Relaxed surfaces of BiPtSe (P213)

Miller indices refer to the conventional cell with roughly a = 6.5 Å. A slab's termination, or an adsorbate's site, needn't be the most stable one. Unless it was free, the lattice is the bulk crystal's, which may come from another functional.

A (100) slab with O added as an adsorbate (8 Bi, 1 O, 8 Pt and 8 Se atoms), relaxed in RPBE with the first 12 atoms held:
25
Lattice="6.604 0 0 0 6.604 0 0 0 26.0666" pbc="T T F"
Bi 0.952 4.366 5.953
Se 2.479 0.995 6.118
Pt 3.351 3.336 6.891
Pt 0.232 0.2 7.056
Se 5.898 2.629 7.508
Bi 4.197 5.874 7.552
Bi 2.465 2.337 9.324
Se 0.853 5.635 9.387
Pt 6.558 3.239 10.098
Pt 3.239 6.378 10.201
Bi 5.779 0.693 10.943
Se 4.108 3.942 10.98
Se 2.51 0.625 12.588
Bi 0.843 3.973 12.62
Pt 3.388 3.073 13.408
Pt 0.088 6.518 13.452
Se 5.763 2.319 14.201
Bi 4.183 5.621 14.225
Bi 2.296 2.373 15.955
Se 0.743 5.897 16.085
Pt 6.339 3.504 16.508
Pt 3.306 6.514 16.668
Bi 5.666 1.064 17.603
O 3.214 3.211 17.804
Se 4.444 4.522 17.768

A (100) slab with O added as an adsorbate (8 Bi, 1 O, 8 Pt and 8 Se atoms), relaxed in RPBE with the first 12 atoms held:
25
Lattice="6.604 0 0 0 6.604 0 0 0 26.0666" pbc="T T F"
Bi 0.952 4.366 5.953
Se 2.479 0.995 6.118
Pt 3.351 3.336 6.891
Pt 0.232 0.2 7.056
Se 5.898 2.629 7.508
Bi 4.197 5.874 7.552
Bi 2.465 2.337 9.324
Se 0.853 5.635 9.387
Pt 6.558 3.239 10.098
Pt 3.239 6.378 10.201
Bi 5.779 0.693 10.943
Se 4.108 3.942 10.98
Se 2.503 0.645 12.63
Bi 0.941 3.993 12.58
Pt 6.581 6.475 13.432
Pt 3.456 3.092 13.512
Se 5.854 2.298 14.097
Bi 4.091 5.672 14.452
Se 0.45 5.551 15.752
Bi 2.452 3.031 16.299
Pt 6.009 3.176 16.38
O 2.326 1.116 17.183
Pt 3.673 6.238 17.359
Bi 6.159 0.777 17.689
Se 4.584 4.149 18.154

A (100) slab (8 Bi, 8 Pt and 8 Se atoms), relaxed in RPBE with the first 12 atoms held:
24
Lattice="6.604 0 0 0 6.604 0 0 0 26.0666" pbc="T T F"
Bi 0.952 4.366 5.953
Se 2.479 0.995 6.118
Pt 3.351 3.336 6.891
Pt 0.232 0.2 7.056
Se 5.898 2.629 7.508
Bi 4.197 5.874 7.552
Bi 2.465 2.337 9.324
Se 0.853 5.635 9.387
Pt 6.558 3.239 10.098
Pt 3.239 6.378 10.201
Bi 5.779 0.693 10.943
Se 4.108 3.942 10.98
Se 2.495 0.64 12.587
Bi 0.823 3.995 12.623
Pt 3.363 3.076 13.363
Pt 0.045 6.543 13.467
Se 5.75 2.336 14.182
Bi 4.139 5.639 14.242
Bi 2.41 2.574 16.012
Se 0.709 5.933 16.056
Pt 6.377 3.507 16.508
Pt 3.256 0.037 16.678
Se 4.125 4.299 17.45
Bi 5.657 1.066 17.608

A (100) slab with O2H added as an adsorbate (8 Bi, 1 H, 2 O, 8 Pt and 8 Se atoms), relaxed in RPBE with the first 12 atoms held:
27
Lattice="6.604 0 0 0 6.604 0 0 0 26.0666" pbc="T T F"
Bi 0.952 4.366 5.953
Se 2.479 0.995 6.118
Pt 3.351 3.336 6.891
Pt 0.232 0.2 7.056
Se 5.898 2.629 7.508
Bi 4.197 5.874 7.552
Bi 2.465 2.337 9.324
Se 0.853 5.635 9.387
Pt 6.558 3.239 10.098
Pt 3.239 6.378 10.201
Bi 5.779 0.693 10.943
Se 4.108 3.942 10.98
Se 2.496 0.685 12.575
Bi 0.844 4.047 12.595
Pt 3.358 3.111 13.369
Pt 0.061 6.57 13.5
Se 5.776 2.452 14.248
Bi 4.144 5.667 14.202
Bi 2.43 2.422 15.945
Se 0.713 5.824 15.974
Pt 6.409 3.23 16.565
Pt 3.228 6.486 16.666
Se 4.001 4.16 17.425
Bi 5.658 0.776 17.658
O 0.393 3.349 18.578
H 1.31 4.921 19.134
O 0.358 4.691 19.154

A (100) slab with O2H added as an adsorbate (8 Bi, 1 H, 2 O, 8 Pt and 8 Se atoms), relaxed in RPBE with the first 12 atoms held:
27
Lattice="6.604 0 0 0 6.604 0 0 0 26.0666" pbc="T T F"
Bi 0.952 4.366 5.953
Se 2.479 0.995 6.118
Pt 3.351 3.336 6.891
Pt 0.232 0.2 7.056
Se 5.898 2.629 7.508
Bi 4.197 5.874 7.552
Bi 2.465 2.337 9.324
Se 0.853 5.635 9.387
Pt 6.558 3.239 10.098
Pt 3.239 6.378 10.201
Bi 5.779 0.693 10.943
Se 4.108 3.942 10.98
Se 2.501 0.64 12.594
Bi 0.829 3.998 12.624
Pt 3.362 3.084 13.368
Pt 0.051 6.538 13.464
Se 5.755 2.319 14.162
Bi 4.143 5.636 14.252
Bi 2.434 2.619 16.019
Se 0.802 5.947 16.087
Pt 6.486 3.66 16.613
Pt 3.237 0.039 16.717
Bi 5.627 1.184 17.484
Se 4.166 4.341 17.467
O 5.996 0.999 19.646
O 5.185 6.565 20.266
H 5.877 5.922 20.521
